Relaxed point defects in CuCd2AlS4 (I-4)

Each is one defect in a periodic cell, named by the atoms that it adds and removes. Nearby atoms may have rearranged, and its site needn't be the most stable one. Unless it was free, the lattice is the bulk crystal's, which may come from another functional.

One Cu vacancy (Al12Cd24Cu11S48, charge -1), relaxed in r2SCAN:
95
Lattice="-8.4168 -8.4168 -5.4779 8.4168 -8.4168 -5.4779 5.6112 -5.6112 10.9559" pbc="T T T"
Cd -0.016 -14.088 -8.251
S 1.649 -15.459 -6.857
S -1.616 -12.607 -6.87
S 3.999 -12.587 -6.847
Cd 0.01 -16.835 -5.498
Cu -2.803 -14.024 -5.476
Cu 2.816 -14.027 -5.477
Cd 0.005 -11.229 -5.491
Cd 5.664 -11.174 -5.517
Cu -2.812 -8.427 -5.482
Cd -5.65 -11.175 -5.448
S -1.369 -15.209 -4.096
S 4.246 -15.197 -4.087
S 1.383 -12.848 -4.093
S 6.993 -12.83 -4.087
S -1.368 -9.599 -4.1
S 4.245 -9.598 -4.09
S -6.991 -9.543 -4.104
S 7.007 -7.295 -4.094
S -4.229 -7.237 -4.093
S 1.388 -7.241 -4.101
Cd 8.444 -11.156 -2.78
Cd 2.824 -16.844 -2.736
Al 0.007 -14.031 -2.739
Al 5.629 -14.016 -2.737
Cd -2.806 -11.225 -2.742
Cd 2.822 -11.215 -2.748
Al -5.609 -8.448 -2.747
Al 0.005 -8.412 -2.744
Al 5.62 -8.386 -2.737
Cd -2.819 -5.605 -2.75
Cd 2.814 -5.595 -2.742
S 4.44 -18.268 -1.39
S 1.186 -15.412 -1.386
S 6.795 -15.401 -1.372
S -1.177 -12.658 -1.385
S 4.433 -12.654 -1.375
S -4.406 -9.794 -1.369
S 1.18 -9.796 -1.387
S 6.781 -9.793 -1.373
S -1.169 -7.027 -1.392
S 4.415 -7.033 -1.367
S 1.191 -4.182 -1.392
Cd 2.868 -19.694 0.034
Cu 5.623 -16.853 0.006
Cd 2.806 -14.033 0.01
Cd 8.435 -14.023 0
Cu -5.604 -11.226 -0.003
Cu 0.006 -11.23 0
Cu 5.611 -11.222 0.009
Cd -2.794 -8.399 -0.002
Cd 2.797 -8.414 0.007
Cu 0.001 -5.594 0.003
S 1.454 -18.027 1.365
S 7.05 -18.031 1.395
S 4.189 -15.664 1.382
S 9.802 -15.649 1.389
S -4.172 -12.391 1.377
S 1.425 -12.413 1.39
S 7.048 -12.403 1.385
S -1.413 -10.023 1.368
S 4.175 -10.045 1.391
S 9.799 -10.043 1.379
S 1.425 -6.785 1.389
S 4.177 -4.422 1.374
Al 2.803 -16.84 2.74
Al 8.426 -16.844 2.734
Cd 5.618 -14.035 2.734
Al -2.765 -11.23 2.739
Al 2.797 -11.229 2.743
Al 8.438 -11.233 2.741
Cd 5.616 -8.417 2.74
Al 2.808 -5.6 2.738
Cd 11.289 -14.057 2.77
Cd -0.058 -14.009 2.775
Cd 0.006 -8.418 2.751
S 1.617 -15.461 4.081
S 7.247 -15.459 4.093
S -1.673 -12.612 4.099
S 3.988 -12.609 4.09
S 9.622 -12.604 4.087
S 1.621 -9.859 4.106
S 7.248 -9.853 4.087
S 3.987 -6.985 4.092
S 1.623 -4.222 4.084
Cd -0.043 -11.272 5.445
Cu 8.436 -14.03 5.473
Cd 5.617 -11.231 5.471
Cu 2.804 -8.417 5.477
Cu 8.428 -8.43 5.48
Cd 5.615 -5.616 5.499
S 4.234 -9.614 6.84
S 6.993 -7.256 6.851
Al 5.587 -8.417 8.217
S 4.493 -7.033 9.572

Cu in place of one Cd atom (Al12Cd23Cu13S48, charge -1), relaxed in r2SCAN:
96
Lattice="-8.4168 -8.4168 -5.4779 8.4168 -8.4168 -5.4779 5.6112 -5.6112 10.9559" pbc="T T T"
Cd 0.033 -14.111 -8.125
S -1.627 -12.605 -6.859
S 3.968 -12.613 -6.852
S 1.528 -15.587 -6.742
Cu 2.762 -14.081 -5.51
Cd -0.002 -11.231 -5.479
Cd 5.602 -11.232 -5.463
Cu -2.83 -8.412 -5.455
Cu 8.411 -8.424 -5.465
Cu -2.754 -14.074 -5.449
S -1.244 -15.307 -4.22
S 4.228 -15.204 -4.093
S 1.386 -12.847 -4.103
S 7 -12.827 -4.059
S -6.992 -9.605 -4.082
S -1.379 -9.595 -4.092
S 4.255 -9.585 -4.073
S -4.268 -7.242 -4.063
S 1.373 -7.239 -4.097
S 6.985 -7.231 -4.089
Cd 2.724 -16.875 -2.838
Al -0.015 -14.079 -2.8
Al 5.606 -14.028 -2.74
Cd -2.812 -11.229 -2.735
Cd 2.809 -11.223 -2.75
Al -5.665 -8.408 -2.679
Al -0.004 -8.415 -2.736
Al 5.658 -8.43 -2.687
Cd -2.818 -5.615 -2.736
Cd 2.811 -5.616 -2.733
Cd 8.374 -11.147 -2.644
S 4.404 -18.249 -1.418
S 1.184 -15.409 -1.399
S 6.782 -15.416 -1.379
S -1.178 -12.682 -1.415
S 4.452 -12.631 -1.38
S -4.433 -9.809 -1.378
S 1.175 -9.795 -1.383
S -1.183 -7.036 -1.374
S 4.43 -7.034 -1.375
S 1.177 -4.183 -1.379
S 6.882 -9.665 -1.266
Cd 2.81 -19.642 -0.004
Cu 5.597 -16.859 0.002
Cd 2.811 -14.031 -0.032
Cd 8.415 -14.023 -0.009
Cu -0.008 -11.247 -0.017
Cu 5.653 -11.169 -0.023
Cu 11.17 -11.191 0.028
Cd -2.825 -8.416 0.003
Cd 2.814 -8.423 0.001
Cu 8.418 -8.422 -0.007
Cu -0.012 -5.6 0.021
Cd 2.806 -2.814 0.03
S 9.665 -9.953 1.258
S 1.425 -18.01 1.381
S 7.01 -18.039 1.41
S 4.177 -15.654 1.382
S 9.787 -15.669 1.376
S -4.199 -12.399 1.369
S 1.431 -12.41 1.379
S 7.03 -12.407 1.374
S -1.435 -10.057 1.371
S 4.184 -10.046 1.387
S 1.425 -6.797 1.385
S 4.198 -4.459 1.379
Cd 5.69 -8.376 2.641
Al 2.808 -16.841 2.743
Al 8.407 -16.849 2.736
Cd -0.003 -14.031 2.738
Cd 5.613 -14.025 2.737
Cd 11.208 -14.025 2.733
Al -2.824 -11.224 2.733
Al 2.805 -11.223 2.736
Al 8.431 -11.177 2.678
Cd -0.012 -8.424 2.734
Al 2.807 -5.618 2.743
S 1.619 -15.462 4.099
S 7.245 -15.456 4.097
S -1.639 -12.602 4.09
S 3.971 -12.606 4.103
S 9.589 -12.575 4.067
S 1.612 -9.857 4.098
S 7.234 -9.843 4.078
S 4.004 -7.017 4.062
S 1.628 -4.236 4.091
Cu 8.436 -14.021 5.478
Cd -0.018 -11.229 5.495
Cd 5.619 -11.216 5.458
Cu 2.811 -8.421 5.464
Cu 8.416 -8.416 5.465
Cd 5.598 -5.613 5.46
S 4.231 -9.604 6.862
S 6.979 -7.239 6.857
Al 5.606 -8.418 8.219
S 4.419 -7.043 9.571
